Relaxed structures: Fm-3m NaCl(100) on Pnma SrHfO3(010)

2 cells of NaCl(100) on 1 of SrHfO3(010), with [010] along [001]; the film is strained by +4.1% and +3.8% in the plane and −1.4% along its normal. The learned potential PET-MAD placed the film on the substrate, for up to three pairs of terminations. DFT then relaxed up to 6 Å on each side of the interface, with the rest of the substrate held and the rest of the film rigid, and the same atoms of each slab alone.

The interface (14 Cl, 10 Hf, 14 Na, 30 O and 10 Sr atoms), relaxed in r2SCAN+rVV10:
78
Lattice="5.7614 0 0 0 5.779 0 0 0 50.4" pbc="T T F"
O 3.241 2.734 6.59
O 5.402 5.622 6.589
Sr 2.999 0.218 6.729
Sr 5.648 3.11 6.733
O 1.177 1.712 8.351
O 1.706 4.602 8.352
Hf 0.015 0.022 8.585
Hf 2.866 2.91 8.585
O 4.068 1.192 8.872
O 4.577 4.08 8.873
O 0.386 0.096 10.668
Sr 5.743 2.741 10.685
O 2.497 2.986 10.668
Sr 2.902 5.629 10.684
O 4.139 1.263 12.408
O 4.503 4.152 12.408
Hf 0 0 12.699
Hf 2.881 2.889 12.699
O 1.258 1.627 12.991
O 1.622 4.516 12.991
Sr 2.851 0.141 14.736
O 3.273 2.81 14.736
Sr 0.03 3.031 14.736
O 5.369 5.7 14.736
O 1.258 1.627 16.481
O 1.622 4.516 16.481
Hf 0 0 16.772
Hf 2.881 2.889 16.772
O 4.139 1.263 17.064
O 4.503 4.152 17.064
O 0.393 0.079 18.809
Sr 5.731 2.748 18.809
O 2.488 2.969 18.809
Sr 2.91 5.638 18.809
O 4.139 1.263 20.545
O 4.502 4.152 20.545
Hf 2.878 2.887 20.834
Hf 0.003 5.776 20.834
O 1.256 1.629 21.142
O 1.625 4.519 21.142
Sr 2.833 0.135 22.935
O 3.269 2.816 22.88
Sr 0.047 3.024 22.935
O 5.373 5.706 22.88
O 1.294 1.576 24.628
O 1.586 4.465 24.628
Hf 5.723 0.012 24.856
Hf 2.918 2.902 24.856
O 4.106 1.222 25.124
O 4.536 4.111 25.123
Na 3.037 0.032 26.965
Na 5.604 2.921 26.964
Cl 0.218 0.057 27.465
Cl 2.661 2.947 27.464
Na 0.019 0.048 30.148
Cl 2.921 0.05 30.051
Na 2.858 2.938 30.148
Cl 5.717 2.939 30.051
Na 2.878 0.05 32.846
Cl 5.759 0.05 32.846
Cl 2.878 2.939 32.846
Na 5.759 2.939 32.846
Cl 2.878 0.05 35.582
Na 5.759 0.05 35.582
Na 2.878 2.939 35.582
Cl 5.759 2.939 35.582
Na 2.878 0.05 38.319
Cl 5.759 0.05 38.319
Cl 2.878 2.939 38.319
Na 5.759 2.939 38.319
Cl 2.879 0.049 41.047
Cl 5.759 2.938 41.047
Na 0.012 0.057 41.078
Na 2.893 2.947 41.078
Na 2.884 0.051 43.747
Na 0.003 2.941 43.747
Cl 0.002 0.049 43.847
Cl 2.882 2.938 43.847

The strained slab of Fm-3m NaCl(100) alone (14 Cl and 14 Na atoms), relaxed in r2SCAN+rVV10:
28
Lattice="5.7614 0 0 0 5.779 0 0 0 30.24" pbc="T T F"
Cl 5.753 0.049 6.857
Cl 2.88 2.939 6.86
Na 2.88 0.053 6.958
Na 5.755 2.94 6.957
Na 5.755 0.044 9.621
Na 2.877 2.939 9.623
Cl 2.874 0.049 9.657
Cl 5.757 2.939 9.657
Na 2.873 0.051 12.382
Cl 5.753 0.051 12.382
Cl 2.873 2.94 12.382
Na 5.753 2.94 12.382
Cl 2.873 0.051 15.119
Na 5.753 0.051 15.119
Na 2.873 2.94 15.119
Cl 5.753 2.94 15.119
Na 2.873 0.051 17.855
Cl 5.753 0.051 17.855
Cl 2.873 2.94 17.855
Na 5.753 2.94 17.855
Cl 2.873 0.05 20.584
Na 0.006 0.058 20.614
Na 2.887 2.948 20.614
Cl 5.754 2.939 20.584
Na 2.878 0.052 23.283
Na 5.759 2.942 23.283
Cl 5.757 0.05 23.383
Cl 2.877 2.939 23.383

The interface (14 Cl, 10 Hf, 14 Na, 30 O and 10 Sr atoms), relaxed in r2SCAN+rVV10:
78
Lattice="5.7614 0 0 0 5.779 0 0 0 51.2" pbc="T T F"
O 4.234 1.351 6.836
O 4.414 4.239 6.829
Hf 5.706 0.008 7.085
Hf 2.937 2.899 7.085
O 1.383 1.493 7.267
O 1.503 4.384 7.267
Sr 2.836 0.076 8.899
Sr 0.044 2.965 8.896
O 3.25 2.837 9.025
O 5.396 5.722 9.024
O 1.238 1.646 10.765
O 1.643 4.537 10.768
Hf 2.87 2.878 11.07
Hf 0.008 5.767 11.071
O 4.139 1.263 11.349
O 4.503 4.152 11.349
O 0.393 0.079 13.094
Sr 5.731 2.748 13.094
O 2.488 2.969 13.094
Sr 2.91 5.638 13.094
O 4.139 1.263 14.839
O 4.503 4.152 14.839
Hf 0 0 15.131
Hf 2.881 2.889 15.131
O 1.258 1.627 15.422
O 1.622 4.516 15.422
Sr 2.851 0.141 17.167
O 3.273 2.81 17.167
Sr 0.03 3.031 17.167
O 5.369 5.7 17.167
O 1.258 1.627 18.912
O 1.622 4.516 18.912
Hf 0 0 19.204
Hf 2.881 2.889 19.204
O 4.139 1.263 19.495
O 4.503 4.152 19.495
O 0.377 0.083 21.24
Sr 5.739 2.744 21.219
O 2.503 2.972 21.24
Sr 2.902 5.633 21.219
O 4.104 1.234 23.038
O 4.535 4.123 23.038
Hf 0.015 0.015 23.309
Hf 2.863 2.905 23.309
O 1.207 1.684 23.506
O 1.671 4.573 23.505
Sr 2.972 0.161 25.12
Sr 5.667 3.052 25.121
O 3.177 2.783 25.34
O 5.462 5.671 25.34
Na 2.944 2.878 27.708
Na 5.69 5.767 27.708
Cl 0.067 2.854 27.973
Cl 2.804 5.744 27.973
Cl 2.889 2.863 30.608
Cl 5.735 5.753 30.608
Na 0.003 2.865 30.672
Na 2.858 5.754 30.672
Na 2.87 2.864 33.386
Cl 5.751 2.864 33.386
Cl 2.87 5.753 33.386
Na 5.751 5.753 33.386
Cl 2.87 2.864 36.122
Na 5.751 2.864 36.122
Na 2.87 5.753 36.122
Cl 5.751 5.753 36.122
Na 2.87 2.864 38.859
Cl 5.751 2.864 38.859
Cl 2.87 5.753 38.859
Na 5.751 5.753 38.859
Na 0.004 2.871 41.618
Cl 2.871 2.862 41.588
Na 2.885 5.761 41.618
Cl 5.751 5.752 41.588
Na 2.876 2.865 44.287
Na 5.757 5.755 44.287
Cl 5.755 2.862 44.387
Cl 2.874 5.752 44.387
